Relaxed crystal structures

Zr3Se (P42/n), relaxed in r2SCAN:
{"group": "P4_2/n", "origin": 2, "cell": {"a": 10.951, "c": 5.499}, "sites": [["Zr", "8g", 0.0356, 0.5673, 0.2335], ["Zr", "8g", 0.1093, 0.2256, 0.035], ["Zr", "8g", 0.147, 0.6643, 0.7039], ["Se", "8g", 0.0437, 0.2129, 0.5399]]}

Zr2SeS (P42/n), relaxed in r2SCAN:
{"group": "P4_2/n", "origin": 2, "cell": {"a": 8.34, "c": 10.516}, "sites": [["Zr", "8g", 0.0814, 0.3261, 0.1243], ["Zr", "8g", 0.0605, 0.3693, 0.5976], ["S", "8g", 0.0176, 0.3397, 0.3614], ["Se", "8g", 0.0504, 0.3674, 0.868]]}

Zr2SeS (P42/mmc), no spin, relaxed in r2SCAN:
{"group": "P4_2/mmc", "cell": {"a": 7.697, "c": 5.219}, "sites": [["Zr", "4j", 0.1976, 0, 0], ["Zr", "4m", 0.2927, 0.5, 0], ["Se", "4k", 0.2148, 0.5, 0.5], ["S", "4l", 0.2755, 0, 0.5]]}

Zr3Te (P42/n), relaxed in r2SCAN:
{"group": "P4_2/n", "origin": 2, "cell": {"a": 11.282, "c": 5.757}, "sites": [["Zr", "8g", 0.0354, 0.5643, 0.2379], ["Zr", "8g", 0.1038, 0.2267, 0.0415], ["Zr", "8g", 0.1495, 0.6671, 0.7056], ["Te", "8g", 0.0454, 0.2143, 0.5423]]}

ThZr2Te (P42/n), relaxed in r2SCAN:
{"group": "P4_2/n", "origin": 2, "cell": {"a": 11.644, "c": 6.13}, "sites": [["Zr", "8g", 0.035, 0.5718, 0.2354], ["Th", "8g", 0.1014, 0.2228, 0.0439], ["Zr", "8g", 0.1526, 0.672, 0.6896], ["Te", "8g", 0.0287, 0.2056, 0.5502]]}

LaZr2Si (P42/n), relaxed in r2SCAN:
{"group": "P4_2/n", "origin": 2, "cell": {"a": 11.398, "c": 5.851}, "sites": [["Zr", "8g", 0.0301, 0.5784, 0.2386], ["La", "8g", 0.1038, 0.2176, 0.0401], ["Zr", "8g", 0.1443, 0.6757, 0.6985], ["Si", "8g", 0.0222, 0.1959, 0.551]]}

LaZr2Pt (P42/nbc), relaxed in r2SCAN:
{"group": "P4_2/nbc", "origin": 2, "cell": {"a": 11.463, "c": 5.862}, "sites": [["La", "8h", 0.5995, 0.25, 0], ["Zr", "8j", 0.0436, 0.0436, 0.25], ["Zr", "8j", 0.6551, 0.6551, 0.25], ["Pt", "8i", 0.5242, 0.25, 0.5]]}

Zr3Pt (P42/nbc), no spin, relaxed in r2SCAN:
{"group": "P4_2/nbc", "origin": 2, "cell": {"a": 10.896, "c": 5.697}, "sites": [["Zr", "8h", 0.6003, 0.25, 0], ["Zr", "8j", 0.0401, 0.0401, 0.25], ["Zr", "8j", 0.6545, 0.6545, 0.25], ["Pt", "8i", 0.5471, 0.25, 0.5]]}

ScZr2As (P42/n), relaxed in r2SCAN:
{"group": "P4_2/n", "origin": 2, "cell": {"a": 11.036, "c": 5.474}, "sites": [["Zr", "8g", 0.0335, 0.5715, 0.2429], ["Sc", "8g", 0.1073, 0.2226, 0.0293], ["Zr", "8g", 0.145, 0.6665, 0.715], ["As", "8g", 0.0477, 0.2078, 0.5339]]}

Zr3As (P42/n), no spin, relaxed in r2SCAN:
{"group": "P4_2/n", "origin": 2, "cell": {"a": 11.021, "c": 5.472}, "sites": [["Zr", "8g", 0.0347, 0.5689, 0.2386], ["Zr", "8g", 0.1107, 0.2234, 0.0337], ["Zr", "8g", 0.1446, 0.6667, 0.7124], ["As", "8g", 0.0444, 0.2097, 0.5386]]}

ScZr2S (P42/n), relaxed in r2SCAN:
{"group": "P4_2/n", "origin": 2, "cell": {"a": 10.755, "c": 5.334}, "sites": [["Zr", "8g", 0.0355, 0.5699, 0.2336], ["Sc", "8g", 0.1114, 0.2228, 0.0325], ["Zr", "8g", 0.1458, 0.6634, 0.7079], ["S", "8g", 0.0475, 0.2097, 0.5413]]}

LaZr2Pt (P42/n), relaxed in r2SCAN:
{"group": "P4_2/n", "origin": 2, "cell": {"a": 11.795, "c": 5.743}, "sites": [["La", "8g", 0.1118, 0.1597, 0.0539], ["Zr", "8g", 0.0463, 0.6186, 0.1358], ["Zr", "8g", 0.1463, 0.683, 0.6438], ["Pt", "8g", 0.0323, 0.1744, 0.5748]]}
